Relaxed point defects in Ag2CdGeTe3Se (Cm)

Each is one defect in a periodic cell, named by the atoms that it adds and removes. Nearby atoms may have rearranged, and its site needn't be the most stable one. Unless it was free, the lattice is the bulk crystal's, which may come from another functional.

One Cd vacancy (Ag16Cd7Ge8Se8Te24), relaxed in r2SCAN+rVV10:
63
Lattice="-8.7172 -8.8463 -0.0157 -8.7172 8.8463 -0.0157 26.0126 0 -12.4329" pbc="T T T"
Ag 17.247 -2.076 -12.447
Ag 17.247 2.076 -12.447
Ag 17.242 -6.878 -12.322
Ag 12.912 -2.22 -12.327
Ag 12.912 2.22 -12.327
Ag 17.242 6.878 -12.322
Te 17.556 -4.422 -11.022
Te 21.88 0 -11.001
Te 17.556 4.422 -11.022
Se 12.85 -4.429 -10.869
Se 17.239 0 -10.852
Se 12.85 4.429 -10.869
Te 13.06 0 -10.764
Se 8.581 0 -10.677
Ge 6.572 0 -9.484
Ge 15.265 0 -9.465
Ge 10.918 -4.381 -9.415
Cd 15.159 -4.42 -9.439
Cd 19.517 0 -9.415
Ge 10.918 4.381 -9.415
Cd 15.159 4.42 -9.439
Te 10.827 -2.131 -8.184
Te 10.827 2.131 -8.184
Te 2.113 -2.362 -7.86
Te 6.502 -2.064 -7.851
Te 6.502 2.064 -7.851
Te 2.113 2.362 -7.86
Te 6.445 -6.784 -7.845
Te 6.445 6.784 -7.845
Ag 4.078 -6.749 -6.336
Ag 8.842 -2.343 -6.338
Ag 8.842 2.343 -6.338
Ag 4.078 6.749 -6.336
Ag -0.099 -2.369 -6.214
Ag 4.296 -2.087 -6.207
Ag 4.296 2.087 -6.207
Ag -0.099 2.369 -6.214
Te 4.531 -4.465 -4.815
Te 0.197 0 -4.805
Te 8.885 0 -4.81
Te 4.531 4.465 -4.815
Se -0.141 -4.478 -4.668
Se -4.536 0 -4.714
Se -0.141 4.478 -4.668
Se 4.193 0 -4.622
Ge -6.457 0 -3.265
Cd -2.235 0 -3.275
Ge -2.088 -4.429 -3.236
Cd 2.152 -4.401 -3.216
Ge 2.26 0 -3.176
Cd 6.516 0 -3.211
Ge -2.088 4.429 -3.236
Cd 2.152 4.401 -3.216
Te -2.142 -2.342 -1.653
Te -6.548 -2.065 -1.662
Te -6.548 2.065 -1.662
Te -2.142 2.342 -1.653
Te -6.56 -6.776 -1.603
Te -10.961 -2.351 -1.644
Te -10.961 2.351 -1.644
Te -6.56 6.776 -1.603
Ag -4.362 -2.344 -0.014
Ag -4.362 2.344 -0.014

One Te vacancy (Ag16Cd8Ge8Se8Te23), relaxed in r2SCAN+rVV10:
63
Lattice="-8.7172 -8.8463 -0.0157 -8.7172 8.8463 -0.0157 26.0126 0 -12.4329" pbc="T T T"
Ag 12.911 -2.414 -12.424
Ag 21.516 -2.416 -12.368
Ag 17.157 -2.198 -12.406
Ag 17.158 1.993 -12.446
Ag 12.799 2.324 -12.438
Ag 17.175 6.633 -12.404
Te 17.569 -4.595 -11.105
Te 13.233 -0.024 -11.063
Te 22.07 -0.075 -11.015
Te 17.58 4.314 -10.994
Se 12.858 -4.566 -10.939
Se 8.469 -0.112 -10.89
Se 17.229 -0.068 -10.864
Se 12.841 4.357 -10.806
Cd 15.171 -3.85 -9.897
Cd 10.771 -0.069 -9.608
Cd 19.656 -0.07 -9.61
Ge 10.961 -4.454 -9.443
Cd 6.476 -4.271 -9.403
Ge 15.296 0.101 -9.448
Ge 10.877 4.402 -9.435
Ge 6.65 0.495 -9.273
Te 6.405 -1.88 -7.968
Te 2.263 2.256 -7.957
Te 6.44 -6.702 -7.862
Te 2.035 -2.356 -7.926
Te 10.747 -2.377 -7.907
Te 10.611 2.271 -7.941
Te 6.367 6.879 -7.885
Ag 4.097 -6.827 -6.359
Ag 0.018 2.288 -6.361
Ag 8.45 -2.535 -6.339
Ag -0.172 -2.272 -6.29
Ag 4.245 -2.188 -6.315
Ag 4.114 6.895 -6.233
Ag 3.993 2.122 -5.877
Ag 9.007 2.357 -5.739
Te 4.571 -4.498 -4.861
Te 8.908 -0.172 -4.853
Te 4.646 4.518 -4.874
Te 0.171 0.012 -4.786
Se 4.203 -0.121 -4.669
Se -0.107 4.343 -4.688
Se -0.106 -4.278 -4.605
Se -4.504 0.053 -4.617
Cd 6.535 0 -3.265
Ge -2.061 4.376 -3.283
Cd 2.232 4.479 -3.312
Ge -2.059 -4.405 -3.203
Cd 2.259 -4.361 -3.221
Ge -6.471 -0.009 -3.239
Cd -2.185 0.008 -3.164
Ge 2.277 -0.019 -3.221
Te -6.575 -6.738 -1.744
Te -10.949 -2.378 -1.742
Te -6.612 -2.076 -1.654
Te -6.679 2.09 -1.722
Te -10.988 2.339 -1.696
Te -2.275 -2.371 -1.609
Te -2.265 2.378 -1.619
Te -6.581 6.797 -1.607
Ag -8.78 -7.011 -0.112
Ag -4.545 2.12 -0.053
